Relaxed surfaces of Hf3GeC2 (P63/mmc)

Miller indices refer to the conventional cell with roughly a = 3.3 Å, c = 18.8 Å. A slab's termination, or an adsorbate's site, needn't be the most stable one. Unless it was free, the lattice is the bulk crystal's, which may come from another functional.

A (10-10) slab (16 C, 8 Ge and 24 Hf atoms), relaxed in r2SCAN:
48
Lattice="3.3066 0 0 0 18.6675 0 0 0 29.3179" pbc="T T F"
Ge 0 4.667 7.4
Hf 1.653 2.702 8.556
Hf 1.653 6.632 8.556
C 0 1.549 9.467
C 0 7.785 9.467
Ge 1.653 4.667 10.34
Hf 1.653 0.201 10.497
Hf 1.653 9.132 10.497
C 0 10.543 11.251
C 0 17.458 11.251
Hf 0 2.709 11.457
Hf 0 6.624 11.457
Hf 1.653 11.766 12.124
Hf 1.653 16.235 12.124
C 1.653 1.482 12.346
C 1.653 7.852 12.346
Ge 0 14.001 12.781
Hf 0 0.076 13.274
Hf 0 9.257 13.274
Ge 0 4.667 13.422
C 1.653 10.708 14.095
C 1.653 17.293 14.095
Hf 1.653 2.618 14.35
Hf 1.653 6.716 14.35
Hf 0 11.951 14.968
Hf 0 16.05 14.968
C 0 1.375 15.223
C 0 7.959 15.223
Ge 1.653 14.001 15.896
Hf 1.653 9.41 16.044
Hf 1.653 18.591 16.044
Ge 1.653 4.667 16.537
C 0 10.815 16.972
C 0 17.186 16.972
Hf 0 2.432 17.194
Hf 0 6.901 17.194
Hf 1.653 12.043 17.861
Hf 1.653 15.958 17.861
C 1.653 1.21 18.067
C 1.653 8.124 18.067
Hf 0 9.535 18.821
Hf 0 18.466 18.821
Ge 0 14.001 18.978
C 1.653 10.883 19.851
C 1.653 17.119 19.851
Hf 0 12.036 20.761
Hf 0 15.966 20.761
Ge 1.653 14.001 21.918

A (10-10) slab with Hf2 beyond the crystal's formula (16 C, 8 Ge and 26 Hf atoms), relaxed in r2SCAN:
50
Lattice="3.3066 0 0 0 18.6675 0 0 0 26.4543" pbc="T T F"
Ge 0 4.667 7.733
Hf 0 9.394 7.683
Hf 0 18.607 7.683
Hf 1.653 2.506 8.407
Hf 1.653 6.828 8.407
C 1.653 10.699 8.467
C 1.653 17.302 8.467
C 0 1.312 9.396
C 0 8.021 9.396
Hf 0 11.901 9.424
Hf 0 16.1 9.424
Ge 1.653 4.667 10.16
Ge 1.653 14.001 10.216
Hf 1.653 9.354 10.408
Hf 1.653 18.648 10.408
Hf 0 2.547 11.282
Hf 0 6.787 11.282
C 0 10.763 11.33
C 0 17.238 11.33
C 1.653 1.388 12.266
C 1.653 7.946 12.266
Hf 1.653 11.935 12.287
Hf 1.653 16.066 12.287
Ge 0 4.667 13.105
Hf 0 0 13.227
Hf 0 9.334 13.227
Ge 0 14.001 13.35
Hf 1.653 2.602 14.167
Hf 1.653 6.732 14.167
C 1.653 10.722 14.188
C 1.653 17.28 14.188
C 0 1.429 15.125
C 0 7.904 15.125
Hf 0 11.881 15.172
Hf 0 16.12 15.172
Hf 1.653 0.02 16.046
Hf 1.653 9.314 16.046
Ge 1.653 4.667 16.238
Ge 1.653 14.001 16.294
Hf 0 2.567 17.03
Hf 0 6.766 17.03
C 0 10.646 17.058
C 0 17.355 17.058
C 1.653 1.365 17.987
C 1.653 7.968 17.987
Hf 1.653 11.84 18.047
Hf 1.653 16.161 18.047
Ge 0 14.001 18.721
Hf 0 0.061 18.771
Hf 0 9.273 18.771

A (10-10) slab with Ge2Hf4 beyond the crystal's formula (32 C, 18 Ge and 52 Hf atoms), relaxed in r2SCAN:
102
Lattice="6.6132 0 0 0 18.6675 0 0 0 26.4543" pbc="T T F"
Ge 0 4.667 7.584
Ge 3.307 4.667 7.57
Hf 0 0.105 7.672
Hf 3.307 0.1 7.676
Hf 0 9.229 7.672
Hf 3.307 9.234 7.676
Ge 0 14.001 7.886
C 1.668 10.53 8.435
C 4.945 10.53 8.435
C 1.668 17.472 8.435
C 4.945 17.472 8.435
Hf 1.653 2.623 8.452
Hf 4.96 2.623 8.452
Hf 1.653 6.711 8.452
Hf 4.96 6.711 8.452
Hf 0 11.754 9.315
Hf 3.307 11.789 9.338
Hf 0 16.247 9.315
Hf 3.307 16.213 9.338
C 0 1.415 9.431
C 3.307 1.422 9.433
C 0 7.919 9.431
C 3.307 7.912 9.433
Ge 1.672 14.001 10.032
Ge 4.941 14.001 10.032
Ge 1.662 4.667 10.263
Ge 4.951 4.667 10.263
Hf 1.653 0.058 10.411
Hf 4.96 0.058 10.411
Hf 1.653 9.276 10.411
Hf 4.96 9.276 10.411
C 0 10.697 11.314
C 3.307 10.719 11.282
C 0 17.304 11.314
C 3.307 17.282 11.282
Hf 0 2.59 11.358
Hf 3.307 2.591 11.364
Hf 0 6.743 11.358
Hf 3.307 6.743 11.364
Hf 1.647 11.917 12.197
Hf 4.966 11.917 12.197
Hf 1.647 16.085 12.197
Hf 4.966 16.085 12.197
C 1.654 1.416 12.311
C 4.959 1.416 12.311
C 1.654 7.917 12.311
C 4.959 7.917 12.311
Hf 0 0 13.227
Hf 3.307 0 13.227
Ge 0 4.667 13.242
Hf 0 9.334 13.227
Hf 3.307 9.334 13.227
Ge 0 14.001 13.212
Ge 3.307 14.001 13.194
Ge 3.307 4.667 13.26
C 1.654 10.75 14.143
C 4.959 10.75 14.143
C 1.654 17.251 14.143
C 4.959 17.251 14.143
Hf 1.647 2.583 14.257
Hf 4.966 2.583 14.257
Hf 1.647 6.751 14.257
Hf 4.966 6.751 14.257
C 0 1.363 15.14
C 0 7.97 15.14
Hf 0 11.924 15.097
Hf 3.307 11.925 15.091
Hf 0 16.077 15.097
Hf 3.307 16.077 15.091
C 3.307 1.386 15.173
C 3.307 7.948 15.173
Hf 1.653 9.392 16.043
Hf 4.96 9.392 16.043
Hf 1.653 18.609 16.043
Hf 4.96 18.609 16.043
Ge 1.662 14.001 16.191
Ge 4.951 14.001 16.191
Ge 1.672 4.667 16.423
Ge 4.941 4.667 16.423
C 0 10.749 17.023
C 3.307 10.755 17.022
C 3.307 17.246 17.022
C 0 17.253 17.023
Hf 0 2.42 17.139
Hf 3.307 2.455 17.116
Hf 0 6.914 17.139
Hf 3.307 6.879 17.116
C 1.668 1.196 18.02
C 4.945 1.196 18.02
C 1.668 8.138 18.02
C 4.945 8.138 18.02
Hf 1.653 11.957 18.003
Hf 4.96 11.957 18.003
Hf 1.653 16.045 18.003
Hf 4.96 16.045 18.003
Ge 0 4.667 18.569
Hf 0 9.438 18.782
Hf 3.307 9.434 18.779
Hf 0 18.563 18.782
Hf 3.307 18.568 18.779
Ge 0 14.001 18.87
Ge 3.307 14.001 18.885

A (10-10) slab with C4Hf10 beyond the crystal's formula (32 C, 14 Ge and 52 Hf atoms), relaxed in r2SCAN:
98
Lattice="3.3066 0 0 0 37.3351 0 0 0 26.4543" pbc="T T F"
Hf 0 9.374 7.587
Ge 0 4.628 7.714
Hf 0 18.81 7.688
Hf 0 37.221 7.692
Hf 0 27.934 7.79
Hf 1.653 6.805 8.337
Hf 1.653 2.465 8.389
C 1.653 10.69 8.35
C 1.653 17.458 8.412
Hf 1.653 21.293 8.48
Hf 1.653 25.441 8.532
C 1.653 29.271 8.547
C 1.653 35.922 8.486
C 0 8.012 9.312
Hf 0 11.911 9.292
Hf 0 16.23 9.33
C 0 1.278 9.39
C 0 20.138 9.442
C 0 26.575 9.517
Hf 0 30.475 9.487
Hf 0 34.725 9.452
Ge 1.653 14.057 10.042
Ge 1.653 4.654 10.117
Ge 1.653 23.348 10.192
Hf 1.653 9.358 10.303
Ge 1.653 32.614 10.257
Hf 1.653 18.744 10.406
Hf 1.653 37.288 10.412
Hf 1.653 27.947 10.513
Hf 0 6.794 11.211
C 0 10.779 11.204
Hf 0 2.537 11.26
C 0 17.309 11.275
C 0 35.884 11.345
Hf 0 21.284 11.378
Hf 0 25.387 11.424
C 0 29.367 11.415
Hf 1.653 11.965 12.138
C 1.653 7.966 12.181
Hf 1.653 16.104 12.182
C 1.653 1.385 12.256
C 1.653 20.091 12.32
Hf 1.653 34.716 12.311
C 1.653 26.56 12.396
Hf 1.653 30.555 12.354
Ge 0 4.687 13.064
Hf 0 9.371 13.123
Hf 0 0 13.227
Ge 0 14.022 13.185
Hf 0 18.668 13.227
Ge 0 23.313 13.269
Hf 0 27.964 13.332
Ge 0 32.648 13.391
Hf 1.653 2.619 14.143
Hf 1.653 6.78 14.1
C 1.653 10.775 14.059
C 1.653 17.244 14.134
C 1.653 35.951 14.198
Hf 1.653 21.231 14.273
Hf 1.653 25.37 14.316
C 1.653 29.369 14.274
C 0 7.968 15.039
Hf 0 11.948 15.03
C 0 1.451 15.109
Hf 0 16.051 15.077
C 0 20.026 15.18
Hf 0 30.541 15.244
Hf 0 34.799 15.195
C 0 26.556 15.251
Hf 1.653 9.388 15.941
Hf 1.653 0.047 16.042
Hf 1.653 18.591 16.049
Ge 1.653 4.721 16.198
Hf 1.653 27.977 16.151
Ge 1.653 13.987 16.262
Ge 1.653 32.681 16.338
Ge 1.653 23.279 16.412
C 0 10.76 16.937
Hf 0 2.61 17.002
Hf 0 6.86 16.967
C 0 17.197 17.013
Hf 0 21.105 17.124
C 0 29.323 17.143
C 0 36.057 17.065
Hf 0 25.424 17.162
C 1.653 8.064 17.908
Hf 1.653 11.894 17.923
C 1.653 1.414 17.968
Hf 1.653 16.042 17.975
C 1.653 19.877 18.042
C 1.653 26.645 18.104
Hf 1.653 30.53 18.118
Hf 1.653 34.87 18.065
Hf 0 9.401 18.664
Ge 0 32.707 18.741
Hf 0 0.114 18.762
Hf 0 18.525 18.766
Hf 0 27.961 18.868
